Relaxed surfaces of Pd7B4 (P21/c)

Miller indices refer to the conventional cell with roughly a = 22.4 Å, b = 5.4 Å, c = 5.5 Å, beta = 125.4°. A slab's termination, or an adsorbate's site, needn't be the most stable one. Unless it was free, the lattice is the bulk crystal's, which may come from another functional.

A (100) slab (16 B and 28 Pd atoms), relaxed in RPBE:
44
Lattice="5.4436 0 0 0 5.6536 0 0 0 31.3407" pbc="T T F"
Pd 1.793 0.759 7.293
Pd 0.929 3.586 7.293
B 5.416 1.701 7.624
B 2.75 4.528 7.624
Pd 3.682 2.734 8.283
Pd 4.484 5.561 8.283
B 2.747 0.955 9.159
B 5.419 3.782 9.159
Pd 0.894 1.906 9.812
Pd 1.828 4.733 9.812
Pd 3.61 0.942 11.064
Pd 4.556 3.769 11.064
B 0.009 1.962 11.775
B 2.713 4.789 11.775
Pd 0.866 0.12 12.421
Pd 1.856 2.946 12.421
Pd 4.569 1.991 13.7
Pd 3.596 4.818 13.7
B 0 0.162 14.369
B 2.722 2.989 14.369
Pd 1.847 1.158 15.033
Pd 0.875 3.985 15.033
Pd 4.569 0.205 16.308
Pd 3.597 3.032 16.308
B 2.722 1.201 16.972
B 0 4.028 16.972
Pd 0.875 2.199 17.641
Pd 1.847 5.026 17.641
Pd 3.588 1.243 18.919
Pd 4.578 4.07 18.919
B 5.434 2.228 19.566
B 2.731 5.055 19.566
Pd 0.888 0.421 20.276
Pd 1.834 3.248 20.276
Pd 4.55 2.284 21.528
Pd 3.615 5.11 21.528
B 0.025 0.408 22.182
B 2.697 3.235 22.182
Pd 1.762 1.456 23.058
Pd 0.96 4.283 23.058
B 0.028 2.489 23.716
B 2.694 5.316 23.716
Pd 4.514 0.604 24.047
Pd 3.651 3.431 24.047

A (100) slab with CO added as an adsorbate (32 B, 1 C, 1 O and 56 Pd atoms), relaxed in RPBE with the first 44 atoms held:
90
Lattice="5.4436 5.6536 0 -5.4436 5.6536 0 0 0 31.3407" pbc="T T F"
Pd 0.929 3.586 6.043
Pd -3.651 6.413 6.043
Pd 1.793 6.413 6.043
Pd 0.929 9.239 6.043
B -0.028 1.701 6.374
B -2.694 4.528 6.374
B 2.75 4.528 6.374
B -0.028 7.355 6.374
Pd -1.762 2.734 7.033
Pd -0.96 5.561 7.033
Pd 4.484 5.561 7.033
Pd -1.762 8.387 7.033
B -0.025 3.782 7.909
B -2.697 6.609 7.909
B 2.747 6.609 7.909
B -0.025 9.436 7.909
Pd 0.894 1.906 8.562
Pd -3.615 4.733 8.562
Pd 1.828 4.733 8.562
Pd 0.894 7.56 8.562
Pd -0.888 3.769 9.814
Pd -1.834 6.596 9.814
Pd 3.61 6.596 9.814
Pd -0.888 9.423 9.814
B 0.009 1.962 10.525
B -2.731 4.789 10.525
B 2.713 4.789 10.525
B 0.009 7.615 10.525
Pd 1.856 2.946 11.171
Pd -4.578 5.773 11.171
Pd 0.866 5.773 11.171
Pd 1.856 8.6 11.171
Pd -0.875 1.991 12.45
Pd -1.847 4.818 12.45
Pd 3.596 4.818 12.45
Pd -0.875 7.644 12.45
B 0 0.162 13.119
B -2.722 2.989 13.119
B 2.722 2.989 13.119
B 0 5.816 13.119
Pd 0.875 3.985 13.783
Pd -3.597 6.812 13.783
Pd 1.847 6.812 13.783
Pd 0.875 9.639 13.783
Pd -1.855 3.044 15.061
Pd -0.882 5.866 15.056
Pd 4.561 5.873 15.051
Pd -1.853 8.699 15.059
B -0.007 4.035 15.721
B -2.723 6.869 15.725
B 2.71 6.871 15.721
B -0.007 9.702 15.721
Pd 0.867 2.208 16.4
Pd -3.604 5.041 16.394
Pd 1.841 5.039 16.387
Pd 0.85 7.863 16.38
Pd -0.868 4.099 17.673
Pd -1.865 6.93 17.672
Pd 3.589 6.924 17.659
Pd -0.866 9.768 17.672
B -0.013 2.256 18.33
B -2.717 5.089 18.319
B 2.716 5.089 18.31
B -0.012 7.924 18.312
Pd 1.84 3.273 19.023
Pd 0.88 6.108 19.012
Pd 1.844 8.928 19.001
Pd -4.564 6.099 19.054
Pd -0.926 2.324 20.28
Pd -1.855 5.151 20.294
Pd 3.576 5.192 20.278
Pd -0.87 8.01 20.252
B -2.825 3.25 20.93
B 2.731 3.267 20.92
B 0.005 6.136 20.913
B 0.008 0.447 20.953
Pd 0.951 4.339 21.753
Pd -3.711 7.194 21.813
Pd 1.681 7.185 21.884
Pd 0.968 10.012 21.894
B -0.004 2.577 22.441
B -2.75 5.419 22.435
B 2.656 5.405 22.454
Pd -0.957 6.422 22.731
Pd -1.829 3.515 22.771
Pd 4.481 6.349 22.795
Pd -1.808 9.214 22.792
B 0.183 8.343 23.139
C 0.392 8.35 24.613
O 0.522 8.313 25.771

A (100) slab with CO added as an adsorbate (32 B, 1 C, 1 O and 56 Pd atoms), relaxed in RPBE with the first 44 atoms held:
90
Lattice="5.4436 5.6536 0 -5.4436 5.6536 0 0 0 31.3407" pbc="T T F"
Pd 0.929 3.586 6.043
Pd -3.651 6.413 6.043
Pd 1.793 6.413 6.043
Pd 0.929 9.239 6.043
B -0.028 1.701 6.374
B -2.694 4.528 6.374
B 2.75 4.528 6.374
B -0.028 7.355 6.374
Pd -1.762 2.734 7.033
Pd -0.96 5.561 7.033
Pd 4.484 5.561 7.033
Pd -1.762 8.387 7.033
B -0.025 3.782 7.909
B -2.697 6.609 7.909
B 2.747 6.609 7.909
B -0.025 9.436 7.909
Pd 0.894 1.906 8.562
Pd -3.615 4.733 8.562
Pd 1.828 4.733 8.562
Pd 0.894 7.56 8.562
Pd -0.888 3.769 9.814
Pd -1.834 6.596 9.814
Pd 3.61 6.596 9.814
Pd -0.888 9.423 9.814
B 0.009 1.962 10.525
B -2.731 4.789 10.525
B 2.713 4.789 10.525
B 0.009 7.615 10.525
Pd 1.856 2.946 11.171
Pd -4.578 5.773 11.171
Pd 0.866 5.773 11.171
Pd 1.856 8.6 11.171
Pd -0.875 1.991 12.45
Pd -1.847 4.818 12.45
Pd 3.596 4.818 12.45
Pd -0.875 7.644 12.45
B 0 0.162 13.119
B -2.722 2.989 13.119
B 2.722 2.989 13.119
B 0 5.816 13.119
Pd 0.875 3.985 13.783
Pd -3.597 6.812 13.783
Pd 1.847 6.812 13.783
Pd 0.875 9.639 13.783
Pd -1.848 3.022 15.06
Pd -0.879 5.849 15.058
Pd 4.566 5.845 15.056
Pd -1.845 8.675 15.058
B -0.01 4.014 15.721
B -2.725 6.844 15.725
B 2.718 6.836 15.717
B 0.004 9.671 15.722
Pd 0.866 2.18 16.377
Pd -3.585 5.005 16.388
Pd 1.828 5.012 16.391
Pd 0.877 7.838 16.387
Pd -0.863 4.053 17.682
Pd -1.848 6.865 17.673
Pd 3.585 6.87 17.66
Pd -0.871 9.691 17.664
B -0.015 2.196 18.307
B -2.704 5.032 18.335
B 2.724 5.028 18.308
B 0.001 7.854 18.315
Pd 1.821 3.212 19.003
Pd -4.562 6.027 18.982
Pd 0.892 6.054 19.043
Pd 1.855 8.87 19.026
Pd -0.882 2.217 20.271
Pd 3.61 5.05 20.259
Pd -1.807 5.084 20.335
Pd -0.924 7.877 20.273
B 0.025 0.307 20.886
B -2.724 3.146 20.927
B 2.671 3.172 20.91
B 0.03 6.031 20.966
Pd -3.7 7.019 21.743
Pd 0.962 4.213 21.802
Pd 1.801 7.012 21.797
Pd 0.944 9.826 21.763
B 0.019 8 22.337
B -2.763 5.196 22.382
B 0.04 2.413 22.471
B 2.723 5.213 22.46
Pd -1.799 3.317 22.806
Pd 4.546 6.163 22.771
Pd -1.785 8.979 22.768
Pd -0.958 6.148 22.95
C -1.14 6.178 24.92
O -1.199 6.203 26.068

A (100) slab (32 B and 56 Pd atoms), relaxed in RPBE with the first 44 atoms held:
88
Lattice="5.4436 5.6536 0 -5.4436 5.6536 0 0 0 31.3407" pbc="T T F"
Pd 0.929 3.586 6.043
Pd -3.651 6.413 6.043
Pd 1.793 6.413 6.043
Pd 0.929 9.239 6.043
B -0.028 1.701 6.374
B -2.694 4.528 6.374
B 2.75 4.528 6.374
B -0.028 7.355 6.374
Pd -1.762 2.734 7.033
Pd -0.96 5.561 7.033
Pd 4.484 5.561 7.033
Pd -1.762 8.387 7.033
B -0.025 3.782 7.909
B -2.697 6.609 7.909
B 2.747 6.609 7.909
B -0.025 9.436 7.909
Pd 0.894 1.906 8.562
Pd -3.615 4.733 8.562
Pd 1.828 4.733 8.562
Pd 0.894 7.56 8.562
Pd -0.888 3.769 9.814
Pd -1.834 6.596 9.814
Pd 3.61 6.596 9.814
Pd -0.888 9.423 9.814
B 0.009 1.962 10.525
B -2.731 4.789 10.525
B 2.713 4.789 10.525
B 0.009 7.615 10.525
Pd 1.856 2.946 11.171
Pd -4.578 5.773 11.171
Pd 0.866 5.773 11.171
Pd 1.856 8.6 11.171
Pd -0.875 1.991 12.45
Pd -1.847 4.818 12.45
Pd 3.596 4.818 12.45
Pd -0.875 7.644 12.45
B 0 0.162 13.119
B -2.722 2.989 13.119
B 2.722 2.989 13.119
B 0 5.816 13.119
Pd 0.875 3.985 13.783
Pd -3.597 6.812 13.783
Pd 1.847 6.812 13.783
Pd 0.875 9.639 13.783
Pd -1.843 3.048 15.055
Pd -0.873 5.876 15.055
Pd 4.571 5.876 15.056
Pd -1.843 8.702 15.055
B 0.005 4.047 15.72
B -2.718 6.875 15.719
B 2.725 6.875 15.72
B 0.005 9.703 15.721
Pd 0.877 2.217 16.386
Pd -3.586 5.045 16.386
Pd 1.856 5.046 16.386
Pd 0.877 7.873 16.386
Pd -0.856 4.105 17.665
Pd -1.848 6.932 17.664
Pd 3.592 6.933 17.666
Pd -0.857 9.76 17.666
B -0.003 2.263 18.313
B -2.704 5.093 18.314
B 2.738 5.091 18.312
B 0.001 7.919 18.312
Pd 1.843 3.284 19.017
Pd -4.548 6.109 19.016
Pd 0.893 6.112 19.021
Pd 1.848 8.937 19.019
Pd -0.876 2.331 20.275
Pd -1.821 5.158 20.273
Pd 3.615 5.161 20.273
Pd -0.884 7.988 20.27
B 0.03 0.44 20.919
B -2.729 3.276 20.923
B 2.701 3.279 20.921
B 0.035 6.107 20.928
Pd 0.977 4.343 21.812
Pd -3.681 7.168 21.801
Pd 1.771 7.167 21.806
Pd 0.977 9.993 21.803
B 0.034 8.196 22.438
B 0.042 2.556 22.48
B -2.744 5.38 22.471
B 2.704 5.383 22.48
Pd -1.782 3.494 22.789
Pd -0.921 6.318 22.789
Pd 4.529 6.32 22.785
Pd -1.778 9.146 22.779
